Relaxed structures from a DFT study of La on Mo's site in a stack of amorphous Al2O3 between Mo(110) electrodes with 6.2 more O per nm²

They can include metastable forms and reference structures, such as a clean host or a free molecule. Learned potentials proposed many of the starting structures, and made any amorphous part.

A periodic cell (Al66LaMo79O113), relaxed in r2SCAN:
259
Lattice="10.3305 0 0 -0.961 10.8722 0 -0.2995 -0.2662 28.168" pbc="T T T"
Mo 1.614 2.473 -0.001
Mo 9.372 2.991 0.009
Mo 8.801 5.849 0.016
Mo 3.426 9.965 0.044
Mo 6.89 1.139 0.099
Mo 4.253 1.701 0.096
Mo 1.043 5.305 0.089
Mo 0.826 10.641 0.074
Mo 3.579 7.274 0.163
Mo 7.453 7.556 2.148
Mo -0.452 9.602 2.109
Mo 7.27 10.207 2.117
Mo 5.582 -0.01 2.238
Mo 2.944 0.749 2.2
Mo 0.291 1.431 2.237
Mo 7.943 2.054 2.198
Mo 5.317 2.759 2.235
Mo 2.677 3.474 2.156
Mo 0.001 4.12 2.235
Mo 7.69 4.82 2.176
Mo 5.065 5.48 2.223
Mo 2.427 6.182 2.198
Mo -0.228 6.919 2.21
Mo 4.836 8.207 2.18
Mo 2.151 8.91 2.247
Mo 9.403 0.408 4.391
Mo 6.807 1.085 4.447
Mo 4.13 1.761 4.431
Mo 1.485 2.449 4.425
Mo 9.158 3.149 4.447
Mo 6.53 3.785 4.431
Mo 3.885 4.49 4.413
Mo 1.223 5.19 4.425
Mo 8.911 5.862 4.447
Mo 6.284 6.532 4.39
Mo 3.634 7.214 4.435
Mo 0.991 7.904 4.392
Mo 8.668 8.587 4.412
Mo 6.05 9.247 4.43
Mo 0.751 10.594 4.433
Mo 3.425 9.923 4.456
Mo 0.285 1.447 6.631
Mo 2.671 3.453 6.615
Mo 7.712 4.859 6.628
Mo 5.048 5.46 6.591
Mo 2.427 6.166 6.64
Mo 7.461 7.595 6.618
Mo -0.469 9.599 6.587
Mo 5.569 -0.021 6.73
Mo 2.929 0.717 6.668
Mo 7.987 2.112 6.684
Mo 5.362 2.733 6.652
Mo 0.039 4.164 6.68
Mo -0.24 6.893 6.69
Mo 4.85 8.174 6.682
Mo 2.184 8.862 6.698
Mo 7.229 10.279 6.701
Mo 6.142 6.249 8.743
Mo 3.986 1.683 8.802
Mo 9.236 3.42 8.828
Mo 3.926 4.299 8.826
Mo 1.333 5.165 8.847
Mo 8.819 6.028 8.762
Mo 0.938 8.001 8.791
Mo 9.748 0.507 8.872
Mo 1.536 2.408 8.902
Mo 6.594 3.811 8.88
Mo 8.692 8.787 8.911
Mo 3.466 9.702 8.923
Mo 0.808 10.583 8.861
Mo 5.997 8.872 8.952
Mo 3.556 7.108 9.057
La 6.823 1.078 9.481
O -0.312 5.068 10.133
O 7.489 7.378 10.062
O 1.712 6.706 10.226
O 7.375 10.19 10.25
O 4.753 0.318 10.276
O 2.45 1.155 10.32
O -0.137 2.183 10.267
O 2.297 3.904 10.256
O 4.619 5.708 10.252
O 4.53 8.492 10.524
O 6.492 4.01 11.005
Al 0.245 6.534 11.397
Al 3.618 0.371 11.659
O 7.404 1.38 11.777
Al 2.748 3.212 11.793
Al 5.3 5.104 11.816
Al 7.601 7.235 11.837
Al 7.336 10.731 12.034
Al -0.067 2.158 12.054
O 0.471 8.197 12.137
O 4.013 2.042 12.186
Al 7.338 3.048 12.219
O 8.937 6.208 12.185
O 9.976 0.422 12.316
O 5.934 6.742 12.302
Al 4.625 8.115 12.401
O 8.025 8.882 12.416
O 1.319 10.442 12.509
O 9.041 3.367 12.57
O 3.691 4.564 12.619
Al -0.344 9.768 12.578
O 0.905 5.489 12.707
O 3.09 7.274 12.729
O 3.714 9.883 12.652
O 1.425 2.727 12.883
Al 2.051 8.792 12.873
O 6.077 3.795 13.375
Al 9.589 4.904 13.386
Al 2.508 5.736 13.391
Al 4.687 2.628 13.701
O 6.638 10.486 13.731
Al 4.809 10.406 14.115
O 5.091 8.522 14.166
Al 7.799 9.248 14.187
O 5.618 1.317 14.32
O 8.16 5.32 14.442
O -0.79 9.565 14.358
O 1.764 8.572 14.585
Al 1.743 3.181 14.752
O 0.091 4.066 14.823
O 3.382 2.444 14.89
Al 6.774 4.302 14.963
O 2.282 5.043 15.019
O 7.432 7.867 15.136
O 7.995 3.011 15.444
O -0.164 6.899 15.452
Al 0.202 8.662 15.535
Al 8.441 6.521 15.649
O 3.722 10.436 15.603
O 5.89 5.799 15.679
Al 5.631 7.651 15.669
Al 2.863 8.984 15.903
Al 4.697 1.434 15.984
O 5.565 3.336 16.123
Al 0.833 5.527 16.11
O 0.963 2.281 16.214
Al 9.613 3.136 16.257
O 3.921 7.668 16.366
O 1.406 9.255 16.848
Al 7.121 2.588 16.934
O 6.353 9.088 17.035
O 9.249 9.076 17.026
O 6.178 1.087 17.104
O -0.432 4.68 17.164
Al 5.581 4.91 17.257
O 1.731 6.358 17.445
O 8.118 6.611 17.364
O 3.482 1.345 17.471
O 8.782 2.094 17.602
Al 1.748 1.69 17.66
Al 7.803 8.317 17.693
O 7.134 4.193 17.818
Al 3.58 6.662 17.788
O 3.871 4.783 17.925
Al 5.705 10.469 17.925
O 5.439 6.599 18.123
Al 0.238 9.546 18.061
Al 8.688 5.203 18.51
O 1.147 0.316 18.618
O 4.185 9.893 18.602
Al 4.163 0.472 18.855
O 1.685 2.959 18.931
Al 1.131 6.789 19.073
O 7.57 0.307 19.312
Al 8.494 1.923 19.336
Al 2.972 4.138 19.259
O 2.965 7.56 19.275
O 0.331 8.498 19.447
O -0.513 6.313 19.512
O 7.591 8.175 19.494
Al 6.282 6.839 19.636
O 9.26 3.75 19.717
O 7.462 5.622 19.919
O 2.154 10.335 19.897
O 5.105 1.34 19.984
O 2.055 5.459 20.039
Al 0.454 3.044 20.201
Al 3.375 9.085 20.163
O -0.326 1.408 20.34
O 7.162 2.706 20.303
Al 9.187 7.825 20.38
Al 1.486 -0.088 20.471
O 3.799 3.496 20.669
Al 6.48 0.387 20.799
O 4.931 6.62 20.755
Al 7.735 4.269 20.955
Al 3.16 6.537 20.969
Al 5.446 2.784 21.053
O 4.753 9.638 21.16
O -0.825 9.822 21.291
O 2.611 8.088 21.676
Al 9.497 0.476 21.847
O 2.015 0.848 21.823
O 1.102 3.543 21.802
O 6.104 4.366 21.872
O 6.924 10.559 21.932
O 6.027 1.511 22.223
Al 2.888 3.792 22.223
O 9.074 7.523 22.175
O 8.867 4.702 22.289
O 8.913 2.11 22.446
O 3.445 5.48 22.419
Al 5.318 5.902 22.424
Al 5.875 9.186 22.456
O 6.27 7.48 22.669
Al -0.362 3.458 22.83
Al -0.987 9.149 23.115
Al 3.015 0.89 23.217
Al 7.374 1.935 23.227
O 3.679 2.586 23.235
Al 8.918 6.136 23.283
Al 2.212 8.54 23.329
O -0.127 0.126 23.486
O 2.841 10.173 23.651
O 0.514 8.571 23.857
O 5.351 9.221 24.163
O 7.1 3.31 24.296
O 0.033 5.788 24.273
O 5.15 5.896 24.315
O 7.927 8.986 24.311
O 0.147 3.018 24.412
O 7.607 6.139 24.438
Al 6.603 7.692 24.546
O 7.393 0.853 24.608
O 2.513 7.306 24.585
Al 0.487 1.256 24.745
O 2.215 1.307 24.761
O 2.56 4.33 24.851
Al 4.133 10.27 24.938
Al 3.49 5.868 25.024
Al 6.453 4.805 25.05
Al 3.539 2.679 25.16
Al 0.69 7.275 25.193
Al 7.537 10.503 25.231
O 4.848 1.139 25.273
Al 0.822 4.465 25.346
Al 6.299 2.15 25.477
O 5.124 3.576 25.726
O 9.917 0.417 25.995
O 1.193 5.994 26.442
O 6.579 7.765 26.435
O -0.383 8.099 26.432
O 4.12 9.448 26.484
O 4.049 5.911 26.74
O 0.333 3.514 26.843
O 7.013 5.018 26.8
O 7.295 2.339 26.93
O 2.959 2.67 26.945
O 6.752 10.434 26.892
Mo 8.364 7.958 27.859
Mo 5.862 6.397 27.953
Mo 5.661 8.96 27.959
Mo 9.355 0.297 28.065
Mo 3.792 4.28 28.143
Mo 0.67 7.568 28.144
Mo 6.198 3.578 28.162

A periodic cell (Al66LaMo79O113), relaxed in r2SCAN:
259
Lattice="10.3305 0 0 -0.961 10.8722 0 -0.2995 -0.2662 28.168" pbc="T T T"
Mo 1.596 2.49 0.006
Mo 9.355 3.007 0.015
Mo 8.786 5.861 0.024
Mo 3.408 9.985 0.049
Mo 6.875 1.152 0.104
Mo 4.236 1.716 0.103
Mo 1.024 5.318 0.093
Mo 0.809 10.659 0.077
Mo 3.563 7.29 0.164
Mo -0.469 9.62 2.113
Mo 7.251 10.227 2.124
Mo 5.565 0.007 2.244
Mo 2.926 0.769 2.207
Mo 0.273 1.449 2.243
Mo 7.925 2.072 2.205
Mo 5.3 2.776 2.241
Mo 2.659 3.493 2.162
Mo -0.016 4.137 2.242
Mo 7.672 4.838 2.181
Mo 5.048 5.498 2.225
Mo 2.409 6.202 2.202
Mo -0.246 6.937 2.213
Mo 7.435 7.575 2.153
Mo 4.818 8.224 2.183
Mo 2.133 8.93 2.25
Mo 9.384 0.427 4.402
Mo 4.112 1.779 4.439
Mo 1.466 2.467 4.432
Mo 6.511 3.805 4.437
Mo 3.866 4.506 4.419
Mo 1.203 5.211 4.428
Mo 6.262 6.551 4.393
Mo 3.616 7.233 4.435
Mo 0.969 7.928 4.399
Mo 8.647 8.607 4.416
Mo 6.03 9.267 4.437
Mo 0.73 10.615 4.441
Mo 6.785 1.106 4.456
Mo 9.138 3.169 4.451
Mo 8.892 5.883 4.451
Mo 3.407 9.943 4.459
Mo 0.262 1.475 6.641
Mo 2.652 3.473 6.617
Mo 7.69 4.882 6.631
Mo 5.029 5.482 6.595
Mo 2.408 6.185 6.638
Mo 7.444 7.621 6.622
Mo -0.488 9.632 6.608
Mo 5.544 0.001 6.738
Mo 2.911 0.737 6.672
Mo 7.964 2.132 6.694
Mo 5.34 2.753 6.67
Mo 0.016 4.184 6.682
Mo -0.263 6.919 6.691
Mo 4.827 8.195 6.688
Mo 2.165 8.878 6.692
Mo 7.207 10.301 6.71
Mo 6.12 6.268 8.745
Mo 3.954 1.7 8.819
Mo 9.211 3.436 8.832
Mo 3.893 4.322 8.839
Mo 1.315 5.198 8.842
Mo 8.798 6.049 8.761
Mo 0.916 8.027 8.792
Mo 0.8 10.601 8.843
Mo 9.721 0.533 8.884
Mo 1.52 2.439 8.917
Mo 6.578 3.834 8.895
Mo 8.65 8.808 8.913
Mo 3.423 9.723 8.928
Mo 5.969 8.885 8.959
Mo 3.539 7.124 9.062
La 6.795 1.091 9.502
O -0.336 5.086 10.125
O 7.473 7.379 10.068
O 2.273 3.962 10.242
O 4.618 5.717 10.249
O 1.682 6.73 10.221
O 4.718 0.317 10.277
O -0.158 2.206 10.27
O 7.357 10.196 10.251
O 2.481 1.411 10.492
O 4.501 8.495 10.527
O 6.488 3.991 11.011
Al 0.221 6.521 11.401
Al 3.669 0.347 11.718
Al 2.773 3.006 11.668
O 7.399 1.371 11.787
Al 5.279 5.076 11.816
Al 7.581 7.224 11.845
Al 7.334 10.725 12.043
Al -0.056 2.155 12.06
O 0.451 8.181 12.139
Al 7.334 3.038 12.239
O 8.916 6.195 12.186
O 9.981 0.413 12.303
O 4.108 1.984 12.254
O 5.917 6.723 12.303
Al 4.619 8.098 12.419
O 8.004 8.874 12.418
O 1.33 10.41 12.481
O 9.041 3.355 12.577
O 3.688 4.482 12.569
Al -0.342 9.762 12.574
O 0.884 5.478 12.698
O 3.085 7.24 12.729
O 3.731 9.868 12.67
O 1.45 2.701 12.872
Al 2.039 8.752 12.871
Al 2.514 5.658 13.331
O 6.091 3.8 13.39
Al 9.588 4.894 13.39
Al 4.702 2.642 13.748
O 6.649 10.489 13.746
Al 4.825 10.408 14.137
O 5.106 8.514 14.173
Al 7.802 9.24 14.192
O 5.64 1.319 14.365
O -0.786 9.559 14.352
O 8.172 5.32 14.455
O 1.765 8.58 14.586
Al 1.753 3.16 14.731
O 0.098 4.053 14.818
O 3.386 2.423 14.919
Al 6.787 4.306 14.975
O 2.293 5.018 14.987
O 7.443 7.866 15.153
O 8.002 3.006 15.448
O -0.15 6.895 15.455
Al 0.205 8.661 15.538
O 3.73 10.423 15.618
O 5.901 5.8 15.687
Al 8.457 6.519 15.66
Al 5.637 7.644 15.679
Al 2.865 8.973 15.907
Al 4.695 1.417 16.002
O 5.572 3.342 16.127
Al 0.849 5.512 16.092
O 0.963 2.267 16.207
Al 9.62 3.128 16.256
O 3.926 7.662 16.37
Al 7.124 2.583 16.935
O 1.411 9.243 16.856
O 6.354 9.088 17.046
O 9.255 9.077 17.026
O 6.173 1.089 17.128
O -0.425 4.674 17.158
Al 5.587 4.905 17.26
O 1.741 6.34 17.438
O 8.129 6.61 17.373
O 3.48 1.335 17.483
O 8.784 2.087 17.606
Al 1.745 1.682 17.657
Al 7.808 8.318 17.694
O 7.142 4.19 17.822
Al 3.584 6.654 17.79
O 3.88 4.776 17.928
Al 5.703 10.466 17.938
O 5.442 6.595 18.127
Al 0.243 9.538 18.069
Al 8.692 5.192 18.507
O 1.142 0.312 18.619
O 4.183 9.889 18.617
Al 4.158 0.467 18.868
O 1.686 2.953 18.93
Al 1.132 6.774 19.064
O 7.572 0.304 19.325
Al 8.495 1.921 19.34
Al 2.975 4.13 19.255
O 2.963 7.555 19.277
O 0.323 8.475 19.443
O -0.505 6.286 19.516
O 7.596 8.17 19.496
Al 6.285 6.837 19.637
O 9.257 3.74 19.72
O 7.466 5.622 19.923
O 2.14 10.329 19.904
O 5.1 1.335 19.995
O 2.06 5.451 20.037
Al 0.457 3.047 20.201
Al 3.368 9.082 20.17
O -0.315 1.406 20.348
O 7.159 2.704 20.307
Al 9.188 7.794 20.372
Al 1.476 -0.06 20.477
O 3.799 3.492 20.671
Al 6.477 0.387 20.808
O 4.934 6.622 20.759
Al 7.734 4.268 20.957
Al 3.16 6.534 20.966
Al 5.445 2.784 21.055
O 4.745 9.64 21.172
O -0.817 9.836 21.303
O 2.61 8.084 21.68
O 2.024 0.869 21.828
O 1.1 3.548 21.804
Al 9.493 0.479 21.854
O 6.103 4.367 21.875
O 6.921 10.559 21.941
O 6.023 1.514 22.231
Al 2.887 3.792 22.22
O 9.071 7.524 22.174
O 8.864 4.704 22.293
O 8.908 2.115 22.447
O 3.442 5.48 22.419
Al 5.314 5.903 22.428
Al 5.869 9.189 22.463
O 6.261 7.484 22.682
Al -0.363 3.461 22.83
Al -0.989 9.155 23.109
Al 3.018 0.899 23.225
Al 7.371 1.945 23.23
O 3.676 2.598 23.247
Al 8.911 6.14 23.286
Al 2.206 8.543 23.33
O -0.132 0.134 23.495
O 2.837 10.175 23.656
O 0.508 8.577 23.859
O 5.353 9.232 24.175
O 7.093 3.319 24.302
O 0.025 5.797 24.28
O 5.141 5.891 24.318
O 7.928 8.992 24.314
O 0.144 3.024 24.415
O 7.602 6.146 24.445
O 7.396 0.866 24.613
O 2.506 7.312 24.591
Al 6.606 7.704 24.553
Al 0.484 1.262 24.751
O 2.212 1.314 24.769
O 2.551 4.339 24.866
Al 4.126 10.273 24.946
Al 3.483 5.875 25.027
Al 6.445 4.812 25.055
Al 3.531 2.69 25.168
Al 0.68 7.285 25.197
Al 7.536 10.512 25.232
O 4.845 1.142 25.28
Al 0.812 4.474 25.35
Al 6.295 2.156 25.479
O 5.119 3.579 25.739
O 9.916 0.423 26.004
O 6.571 7.778 26.441
O -0.397 8.11 26.436
O 1.179 6.009 26.452
O 4.105 9.451 26.492
O 4.038 5.924 26.746
O 0.315 3.529 26.848
O 7 5.031 26.808
O 7.284 2.351 26.937
O 6.743 10.446 26.894
O 2.945 2.683 26.952
Mo 8.348 7.976 27.866
Mo 5.847 6.411 27.958
Mo 5.649 8.974 27.964
Mo 9.339 0.312 28.07
Mo 0.655 7.584 28.147
Mo 6.18 3.59 28.163
Mo 3.773 4.295 28.152

A periodic cell (Al66LaMo79O113), relaxed in r2SCAN:
259
Lattice="10.3305 0 0 -0.961 10.8722 0 -0.2995 -0.2662 28.168" pbc="T T T"
Mo 1.575 2.497 0.005
Mo 9.335 3.013 0.02
Mo 8.766 5.868 0.025
Mo 3.384 9.992 0.05
Mo 6.855 1.157 0.107
Mo 4.213 1.72 0.1
Mo 1.001 5.324 0.096
Mo 0.782 10.668 0.073
Mo 3.542 7.293 0.161
Mo -0.494 9.629 2.114
Mo 7.225 10.237 2.131
Mo 5.542 0.017 2.244
Mo 2.901 0.78 2.209
Mo 0.25 1.457 2.245
Mo 7.9 2.083 2.208
Mo 5.278 2.784 2.244
Mo 2.636 3.501 2.163
Mo -0.042 4.145 2.244
Mo 7.649 4.844 2.186
Mo 5.025 5.505 2.231
Mo 2.385 6.21 2.204
Mo -0.27 6.945 2.216
Mo 7.409 7.583 2.152
Mo 4.794 8.231 2.18
Mo 2.111 8.94 2.25
Mo 9.355 0.442 4.412
Mo 4.088 1.791 4.432
Mo 1.437 2.483 4.43
Mo 6.488 3.822 4.442
Mo 3.843 4.516 4.428
Mo 1.181 5.221 4.432
Mo 6.239 6.566 4.392
Mo 3.592 7.246 4.437
Mo 0.94 7.938 4.399
Mo 8.62 8.62 4.428
Mo 6.004 9.277 4.435
Mo 0.707 10.629 4.445
Mo 6.751 1.118 4.467
Mo 9.116 3.175 4.455
Mo 8.862 5.896 4.452
Mo 3.38 9.949 4.451
Mo 2.857 0.731 6.634
Mo 2.636 3.468 6.625
Mo 7.674 4.904 6.632
Mo 5.012 5.505 6.614
Mo 2.38 6.209 6.627
Mo 7.416 7.646 6.631
Mo -0.525 9.642 6.618
Mo 5.519 0.025 6.731
Mo 0.222 1.481 6.655
Mo 7.926 2.156 6.721
Mo 5.311 2.764 6.671
Mo -0.006 4.194 6.688
Mo -0.281 6.933 6.691
Mo 4.794 8.217 6.681
Mo 2.139 8.898 6.707
Mo 7.174 10.327 6.727
Mo 6.125 6.349 8.749
Mo 3.89 1.56 8.812
Mo 3.865 4.382 8.816
Mo 1.314 5.211 8.837
Mo 8.794 6.044 8.75
Mo 0.889 8.035 8.794
Mo 9.664 0.532 8.891
Mo 1.505 2.457 8.918
Mo 9.187 3.426 8.851
Mo 8.607 8.817 8.916
Mo 3.378 9.814 8.927
Mo 0.789 10.596 8.873
Mo 6.616 3.935 8.971
Mo 3.54 7.14 9.049
Mo 5.889 8.968 8.959
La 6.663 1.143 9.589
O 4.898 2.997 9.926
O -0.341 5.085 10.123
O 7.533 7.344 10.079
O 2.288 3.96 10.227
O 4.627 5.773 10.242
O 1.676 6.737 10.21
O -0.155 2.212 10.267
O 7.269 10.24 10.261
O 2.429 1.462 10.525
O 4.443 8.524 10.485
O 6.75 4.291 11.077
Al 0.239 6.496 11.412
Al 3.595 0.247 11.516
Al 2.847 2.972 11.649
O 7.397 1.449 11.799
Al 5.317 5.117 11.799
Al 7.613 7.21 11.856
Al 8.293 -0.089 12.038
Al 0.013 2.157 12.062
O 0.456 8.156 12.118
O 4.127 1.834 12.213
Al 7.414 3.131 12.237
O 8.952 6.195 12.222
O 9.989 0.423 12.29
O 5.922 6.781 12.298
Al 4.613 8.118 12.417
O 8.064 8.875 12.387
O 3.735 4.453 12.525
Al -0.359 9.733 12.55
O 1.315 10.381 12.46
O 9.121 3.352 12.598
O 3.755 9.855 12.61
O 0.921 5.457 12.692
O 3.099 7.223 12.706
Al 2.034 8.735 12.846
O 1.512 2.708 12.875
Al 2.555 5.629 13.31
O 6.1 3.753 13.378
Al 9.628 4.895 13.411
Al 4.739 2.541 13.674
O 6.642 10.458 13.697
Al 4.811 10.398 14.119
O 5.074 8.519 14.185
Al 7.814 9.231 14.159
O -0.779 9.55 14.342
O 5.699 1.297 14.383
O 8.175 5.289 14.449
O 1.775 8.559 14.565
Al 1.804 3.156 14.724
O 0.137 4.064 14.838
O 3.44 2.412 14.887
Al 6.785 4.272 14.969
O 2.334 5.012 14.974
O 7.438 7.852 15.11
O -0.15 6.877 15.437
O 8.027 2.994 15.456
Al 0.215 8.644 15.517
Al 8.449 6.507 15.64
O 3.716 10.427 15.603
O 5.912 5.787 15.684
Al 5.64 7.637 15.67
Al 2.875 8.963 15.884
Al 4.723 1.425 15.994
Al 0.865 5.5 16.08
O 0.998 2.265 16.202
O 5.599 3.328 16.151
Al 9.647 3.124 16.261
O 3.936 7.658 16.373
O 1.417 9.227 16.836
Al 7.149 2.575 16.944
O 6.371 9.077 17.035
O 9.261 9.066 17.013
O 6.196 1.077 17.132
O -0.402 4.668 17.169
Al 5.608 4.896 17.264
O 1.753 6.334 17.431
O 8.136 6.604 17.357
O 3.503 1.337 17.481
O 8.811 2.08 17.614
Al 1.768 1.675 17.655
Al 7.821 8.307 17.69
O 7.166 4.185 17.833
Al 3.596 6.646 17.785
O 3.894 4.77 17.929
Al 5.726 10.454 17.936
Al 0.25 9.535 18.046
O 5.455 6.588 18.127
Al 8.709 5.194 18.504
O 1.161 0.303 18.614
O 4.209 9.879 18.62
Al 4.186 0.463 18.857
O 1.7 2.944 18.931
Al 1.145 6.776 19.056
O 7.587 0.296 19.329
Al 8.508 1.913 19.343
Al 2.986 4.124 19.252
O 2.973 7.549 19.275
O 0.34 8.494 19.44
O -0.496 6.305 19.51
O 7.605 8.171 19.492
Al 6.296 6.835 19.636
O 9.274 3.746 19.73
O 7.481 5.625 19.925
O 2.169 10.329 19.9
O 5.119 1.334 19.991
O 2.068 5.446 20.033
Al 0.468 3.034 20.198
Al 3.387 9.077 20.164
O -0.313 1.4 20.345
O 7.176 2.702 20.31
Al 9.199 7.815 20.376
Al 1.497 -0.101 20.465
O 3.812 3.488 20.67
Al 6.488 0.384 20.808
O 4.943 6.624 20.759
Al 5.461 2.783 21.049
Al 7.752 4.268 20.953
Al 3.167 6.53 20.963
O 4.753 9.639 21.179
O -0.818 9.816 21.296
O 2.616 8.079 21.679
Al 9.505 0.472 21.849
O 2.019 0.839 21.823
O 1.112 3.536 21.802
O 6.115 4.368 21.873
O 6.929 10.557 21.947
O 6.032 1.515 22.232
Al 2.897 3.787 22.213
O 9.07 7.519 22.179
O 8.873 4.698 22.3
O 3.45 5.475 22.418
Al 5.321 5.902 22.426
O 8.921 2.107 22.451
Al 5.874 9.192 22.471
O 6.26 7.485 22.69
Al -0.351 3.454 22.827
Al -0.991 9.147 23.114
Al 3.008 0.888 23.222
Al 7.38 1.947 23.229
O 3.668 2.588 23.248
Al 8.911 6.134 23.29
Al 2.207 8.536 23.328
O -0.125 0.123 23.492
O 2.835 10.169 23.66
O 0.509 8.572 23.861
O 5.357 9.239 24.184
O 7.097 3.32 24.304
O 0.024 5.796 24.288
O 5.142 5.894 24.321
O 7.926 8.987 24.321
O 0.148 3.02 24.416
O 7.603 6.143 24.451
O 7.397 0.871 24.615
O 2.504 7.308 24.593
Al 6.603 7.698 24.556
Al 0.48 1.254 24.75
O 2.208 1.305 24.771
O 2.547 4.34 24.869
Al 3.483 5.872 25.024
Al 4.118 10.27 24.95
Al 6.442 4.81 25.054
Al 3.524 2.687 25.165
Al 0.677 7.285 25.2
Al 7.523 10.506 25.233
O 4.842 1.137 25.293
Al 0.808 4.472 25.351
Al 6.29 2.156 25.473
O 5.112 3.577 25.726
O 9.905 0.418 26.004
O 6.558 7.78 26.446
O -0.41 8.11 26.436
O 1.172 6.014 26.462
O 4.088 9.445 26.497
O 4.025 5.923 26.75
O 0.294 3.536 26.848
O 6.982 5.035 26.812
O 7.263 2.355 26.944
O 6.726 10.45 26.896
O 2.929 2.689 26.951
Mo 8.331 7.979 27.865
Mo 5.83 6.414 27.963
Mo 5.63 8.978 27.966
Mo 9.318 0.316 28.069
Mo 0.636 7.589 28.147
Mo 6.156 3.595 28.165
Mo 3.75 4.298 28.157
